Relaxed structures from a DFT study of the reaction GaH(g) + H* → GaH2* (insertion in a surface bond) at a surface N atom on H-covered GaN(000-1)

They can include metastable forms and reference structures, such as a clean host or a free molecule. Learned potentials proposed many of the starting structures, and made any amorphous part.

A slab (Ga49H28N51), relaxed in r2SCAN+rVV10 with the first 45 atoms held:
128
Lattice="11.0051 0 0 -5.5026 9.5307 0 0 0 25" pbc="T T F"
H 0.884 0.057 6
H 2.359 0.795 6
H 7.762 2.325 6
H 6.386 3.234 6
H 7.861 3.972 6
H 2.26 5.502 6
H 0.884 6.411 6
H 2.359 7.149 6
H -3.243 8.679 6
N 1.834 0 6.337
N 7.337 3.177 6.337
N 1.834 6.354 6.337
H 7.337 0 6.707
H -0.917 1.588 6.707
H 4.586 1.588 6.707
H 1.834 3.177 6.707
H -0.917 4.765 6.707
H 4.585 4.765 6.707
H -3.668 6.354 6.707
H -0.917 7.942 6.707
H 4.585 7.942 6.707
Ga 1.834 0 8.277
Ga 7.337 0 8.277
Ga -0.917 1.588 8.277
Ga 4.586 1.588 8.277
Ga 1.834 3.177 8.277
Ga 7.337 3.177 8.277
Ga -0.917 4.765 8.277
Ga 4.585 4.765 8.277
Ga -3.668 6.354 8.277
Ga 1.834 6.354 8.277
Ga -0.917 7.942 8.277
Ga 4.585 7.942 8.277
N 3.668 0 8.915
N 9.171 0 8.915
N 0.917 1.588 8.915
N 6.42 1.588 8.915
N -1.834 3.177 8.915
N 3.668 3.177 8.915
N 0.917 4.765 8.915
N 6.42 4.765 8.915
N -1.834 6.354 8.915
N 3.668 6.354 8.915
N -4.585 7.942 8.915
N 0.917 7.942 8.915
Ga 9.17 0 10.849
Ga 3.669 3.177 10.849
Ga -1.834 6.353 10.849
Ga 3.666 0 10.862
Ga 0.918 1.586 10.861
Ga 6.423 1.593 10.864
Ga 9.165 3.178 10.864
Ga 0.919 4.771 10.864
Ga 6.422 4.76 10.864
Ga 3.663 6.353 10.864
Ga -4.584 7.945 10.861
Ga 0.92 7.938 10.864
N 1.834 0 11.509
N 7.336 0 11.504
N -0.917 1.589 11.503
N 4.585 1.589 11.503
N 1.834 3.176 11.503
N 7.337 3.177 11.52
N -0.917 4.765 11.504
N 4.585 4.765 11.504
N -3.669 6.354 11.503
N 1.834 6.354 11.52
N -0.917 7.942 11.503
N 4.586 7.942 11.503
Ga 7.324 0 13.446
Ga -0.919 1.596 13.442
Ga 4.593 1.584 13.443
Ga 1.828 3.181 13.442
Ga -0.913 4.755 13.446
Ga 4.59 4.775 13.446
Ga 7.331 6.35 13.442
Ga -0.91 7.946 13.443
Ga 4.584 7.935 13.442
Ga 1.838 0 13.45
Ga 7.337 3.176 13.473
Ga 1.834 6.355 13.473
N 3.672 0 14.091
N 9.169 0 14.096
N 0.916 1.59 14.094
N 6.415 1.581 14.103
N -1.824 3.176 14.104
N 3.668 3.178 14.099
N 0.913 4.756 14.101
N 6.415 4.775 14.101
N -1.835 6.353 14.099
N 3.679 6.355 14.104
N 0.912 7.95 14.103
N 6.419 7.941 14.095
Ga 3.637 0 16.037
Ga 9.162 0 16.017
Ga 0.926 1.553 16.028
Ga 3.672 3.178 16.021
Ga -1.83 6.353 16.02
Ga -4.575 7.979 16.028
Ga 6.455 1.653 16.066
Ga 9.094 3.178 16.066
Ga 6.454 4.699 16.059
Ga 0.951 4.831 16.059
Ga 3.592 6.353 16.065
Ga 0.953 7.878 16.066
N 7.331 0 16.644
N 4.584 1.588 16.632
N 10.087 1.588 16.636
N 1.829 3.171 16.639
N -0.917 4.762 16.643
N 4.586 4.769 16.643
N -3.673 6.36 16.639
N -0.918 7.943 16.631
N 4.585 7.943 16.636
N 1.839 0.001 16.668
N 7.335 3.179 16.685
N 1.833 6.351 16.685
H 7.349 0 17.664
H 4.551 1.534 17.652
H 10.109 1.549 17.657
H 1.832 3.174 17.66
H -0.922 4.78 17.663
H 4.58 4.751 17.663
H -3.668 6.356 17.66
H -0.954 7.997 17.652
H 4.604 7.982 17.657
Ga 1.751 0.014 18.76
H -2.052 9.514 18.877
